Relaxed structures: P-3m1 Rb2PtC2(11-20) on P-3m1 La2O3(0001)

2 cells of Rb2PtC2(11-20) on 7 of La2O3(0001), with [1-10-1] along [5-4-10]; the film is strained by +0.0% and −3.0% in the plane and +2.4% along its normal. The learned potential PET-MAD placed the film on the substrate, for up to three pairs of terminations. DFT then relaxed up to 6 Å on each side of the interface, with the rest of the substrate held and the rest of the film rigid, and the same atoms of each slab alone.

The interface (36 C, 42 La, 63 O, 18 Pt and 36 Rb atoms), relaxed in r2SCAN+rVV10:
195
Lattice="-1.9621 10.1951 0 -7.8482 -6.7967 0 0 0 53.76" pbc="T T F"
O -7.849 -4.535 6.505
O -5.888 -1.136 6.505
O -1.963 -1.136 6.505
O -7.849 2.262 6.505
O -3.925 2.262 6.505
O -5.887 5.66 6.505
O -1.963 5.66 6.505
La -7.851 -2.271 7.133
La -3.927 -2.271 7.133
La -5.889 1.127 7.133
La -1.965 1.127 7.133
La -7.851 4.525 7.133
La -3.927 4.525 7.133
La -1.965 7.924 7.133
O -7.846 -6.79 8.668
O -5.883 -3.392 8.668
O -7.846 0.007 8.668
O -3.921 0.007 8.668
O -5.883 3.405 8.668
O -1.959 3.405 8.668
O -3.921 6.803 8.668
La -7.851 -4.533 10.162
La -5.889 -1.135 10.162
La -1.965 -1.135 10.162
La -7.851 2.263 10.162
La -3.927 2.263 10.162
La -5.889 5.662 10.162
La -1.965 5.662 10.162
O -7.846 -2.265 10.835
O -3.922 -2.265 10.835
O -5.884 1.134 10.835
O -1.96 1.134 10.835
O -7.846 4.532 10.835
O -3.922 4.532 10.835
O -1.96 7.93 10.835
O -7.848 -4.531 12.601
O -5.886 -1.133 12.601
O -1.962 -1.133 12.601
O -7.848 2.266 12.601
O -3.924 2.266 12.601
O -5.886 5.664 12.601
O -1.962 5.664 12.601
La -7.848 -2.266 13.259
La -3.924 -2.266 13.259
La -5.886 1.133 13.259
La -1.962 1.133 13.259
La -7.848 4.531 13.259
La -3.924 4.531 13.259
La -1.962 7.929 13.259
O -5.886 -3.398 14.75
O -7.848 0 14.75
O -3.924 0 14.75
O 0 0 14.75
O -5.886 3.398 14.75
O -1.962 3.398 14.75
O -3.924 6.797 14.75
La -7.848 -4.531 16.241
La -5.886 -1.133 16.241
La -1.962 -1.133 16.241
La -7.848 2.266 16.241
La -3.924 2.266 16.241
La -5.886 5.664 16.241
La -1.962 5.664 16.241
O -7.848 -2.266 16.899
O -3.924 -2.266 16.899
O -5.886 1.133 16.899
O -1.962 1.133 16.899
O -7.848 4.531 16.899
O -3.924 4.531 16.899
O -1.962 7.929 16.899
O -7.783 -4.543 18.609
O -5.86 -1.108 18.645
O -1.938 -1.139 18.691
O -7.896 2.242 18.733
O -5.886 5.601 18.724
O -3.96 2.305 18.762
O -2.022 5.697 18.784
La -7.836 -2.273 19.313
La -3.926 -2.296 19.307
La -5.923 1.126 19.344
La -1.923 1.17 19.288
La -7.86 4.514 19.383
La -1.991 7.945 19.443
La -3.926 4.543 19.468
O -5.905 -3.285 20.836
O -0.177 0.28 20.804
O -1.682 3.267 20.784
O -7.683 -0.344 20.902
O -3.837 -0.001 20.922
O -4.222 6.978 20.87
O -6.013 3.155 20.95
La -7.908 -4.536 22.233
La -5.872 -1.25 22.248
La -1.965 -1.09 22.213
O -1.844 8.015 22.178
La -3.966 2.146 22.286
O -3.748 4.489 22.277
La -5.728 5.745 22.517
La -1.778 5.721 22.488
La -7.678 2.372 22.622
O -7.835 4.695 22.875
O -5.795 0.973 23.088
O -3.891 -2.193 23.228
O -2.002 1.152 23.255
O -7.784 -2.324 23.355
C -3.035 6.436 25.247
C -3.966 5.574 25.277
Pt -1.605 7.785 25.334
Rb -2.11 3.145 25.449
Pt -5.413 4.248 25.385
Rb -6.351 -4.406 25.463
C -7.975 2.277 25.491
C -6.944 3.014 25.504
Rb -2.711 -1.022 25.551
Rb -6.399 -0.281 25.555
Rb -1.635 5.746 28.113
Rb -5.227 6.429 28.091
C -7.839 -3.668 28.173
Pt -6.348 -2.392 28.187
C -4.871 -1.099 28.204
C -3.925 -0.257 28.218
Pt -2.457 1.047 28.202
Rb -5.543 2.329 28.179
C -0.97 2.326 28.183
Rb -9.213 3.079 28.155
Rb -6.502 -4.454 30.878
Rb -2.578 -1.056 30.878
Rb -6.261 -0.325 30.88
Pt -9.329 1.012 30.879
C -7.875 2.344 30.88
C -6.854 3.079 30.878
Rb -2.337 3.073 30.88
Pt -5.405 4.41 30.879
C -3.951 5.743 30.88
C -2.93 6.477 30.878
C -7.835 -3.718 33.619
Pt -6.386 -2.386 33.62
C -4.932 -1.054 33.621
C -3.911 -0.32 33.619
Pt -2.462 1.012 33.62
Rb -5.521 2.342 33.619
C -1.008 2.344 33.621
Rb -9.205 3.073 33.62
Rb -1.597 5.741 33.619
Rb -5.28 6.472 33.62
Rb -6.502 -4.454 36.36
Rb -2.578 -1.056 36.36
Rb -6.261 -0.325 36.361
Pt -9.329 1.012 36.361
C -7.875 2.344 36.362
C -6.854 3.079 36.36
Rb -2.337 3.073 36.361
Pt -5.405 4.41 36.361
C -3.951 5.743 36.362
C -2.93 6.477 36.36
C -7.835 -3.718 39.101
Pt -6.386 -2.386 39.102
C -4.932 -1.054 39.103
C -3.911 -0.32 39.101
Pt -2.462 1.012 39.102
Rb -5.521 2.342 39.101
C -1.008 2.344 39.103
Rb -9.205 3.073 39.102
Rb -1.597 5.741 39.101
Rb -5.28 6.472 39.102
Rb -6.502 -4.454 41.842
Rb -2.578 -1.056 41.842
Rb -6.261 -0.325 41.843
Pt -9.329 1.012 41.843
C -7.875 2.344 41.844
C -6.854 3.079 41.842
Rb -2.337 3.073 41.843
Pt -5.405 4.41 41.843
C -3.951 5.743 41.844
C -2.93 6.477 41.842
Rb -5.515 2.317 44.463
Rb -9.214 3.114 44.459
Rb -1.591 5.716 44.463
Rb -5.29 6.513 44.459
C -7.864 -3.692 44.671
Pt -6.393 -2.392 44.699
C -4.921 -1.088 44.672
C -3.94 -0.293 44.671
Pt -2.469 1.007 44.699
C -0.997 2.31 44.672
Pt -9.339 1.019 47.05
C -7.876 2.333 47.046
C -6.874 3.104 47.046
Pt -5.415 4.417 47.05
C -3.952 5.731 47.046
C -2.95 6.502 47.046
Rb -6.524 -4.717 47.302
Rb -2.6 -1.319 47.302
Rb -6.263 -0.045 47.298
Rb -2.339 3.353 47.298

The strained slab of P-3m1 Rb2PtC2(11-20) alone (36 C, 18 Pt and 36 Rb atoms), relaxed in r2SCAN+rVV10:
90
Lattice="-1.9621 10.1951 0 -7.8482 -6.7967 0 0 0 35.84" pbc="T T F"
Rb -6.515 -4.733 6.992
Rb -2.59 -1.333 6.991
Rb -6.291 -0.068 6.988
Rb -2.368 3.33 6.989
Pt -9.344 1 7.193
C -7.888 2.317 7.174
C -6.877 3.082 7.174
Pt -5.42 4.399 7.193
C -3.963 5.715 7.174
C -2.953 6.481 7.174
C -7.857 -3.68 9.604
Pt -6.383 -2.388 9.601
C -4.91 -1.092 9.603
C -3.933 -0.282 9.603
Pt -2.459 1.011 9.601
C -0.985 2.306 9.603
Rb -5.55 2.321 9.786
Rb -9.201 3.079 9.787
Rb -1.625 5.719 9.786
Rb -5.277 6.477 9.787
Rb -6.509 -4.462 12.434
Rb -2.585 -1.064 12.434
Rb -6.269 -0.333 12.436
Pt -9.336 1.004 12.435
C -7.882 2.337 12.436
C -6.861 3.071 12.434
Rb -2.345 3.066 12.436
Pt -5.412 4.403 12.435
C -3.958 5.735 12.436
C -2.937 6.469 12.434
C -7.842 -3.726 15.175
Pt -6.393 -2.394 15.177
C -4.939 -1.062 15.177
C -3.918 -0.327 15.175
Pt -2.469 1.004 15.177
Rb -5.529 2.335 15.175
C -1.015 2.337 15.177
Rb -9.212 3.066 15.177
Rb -1.604 5.733 15.175
Rb -5.288 6.464 15.177
Rb -6.509 -4.462 17.916
Rb -2.585 -1.064 17.916
Rb -6.269 -0.333 17.918
Pt -9.336 1.004 17.917
C -7.882 2.337 17.918
C -6.861 3.071 17.916
Rb -2.345 3.066 17.918
Pt -5.412 4.403 17.917
C -3.958 5.735 17.918
C -2.937 6.469 17.916
C -7.842 -3.726 20.657
Pt -6.393 -2.394 20.658
C -4.939 -1.062 20.659
C -3.918 -0.327 20.657
Pt -2.469 1.004 20.658
Rb -5.529 2.335 20.657
C -1.015 2.337 20.659
Rb -9.212 3.066 20.659
Rb -1.604 5.733 20.657
Rb -5.288 6.464 20.659
Rb -6.509 -4.462 23.398
Rb -2.585 -1.064 23.398
Rb -6.269 -0.333 23.399
Pt -9.336 1.004 23.399
C -7.882 2.337 23.4
C -6.861 3.071 23.398
Rb -2.345 3.066 23.399
Pt -5.412 4.403 23.399
C -3.958 5.735 23.4
C -2.937 6.469 23.398
Rb -5.522 2.31 26.02
Rb -9.222 3.107 26.015
Rb -1.598 5.708 26.02
Rb -5.297 6.505 26.015
C -7.871 -3.699 26.227
C -4.928 -1.096 26.228
C -3.947 -0.301 26.227
C -1.004 2.302 26.228
Pt -6.4 -2.399 26.255
Pt -2.476 0.999 26.255
Pt -9.346 1.012 28.606
C -7.883 2.325 28.602
C -6.881 3.096 28.602
Pt -5.422 4.41 28.606
C -3.959 5.723 28.602
C -2.957 6.495 28.602
Rb -6.531 -4.725 28.859
Rb -2.607 -1.326 28.859
Rb -6.27 -0.052 28.854
Rb -2.346 3.346 28.854
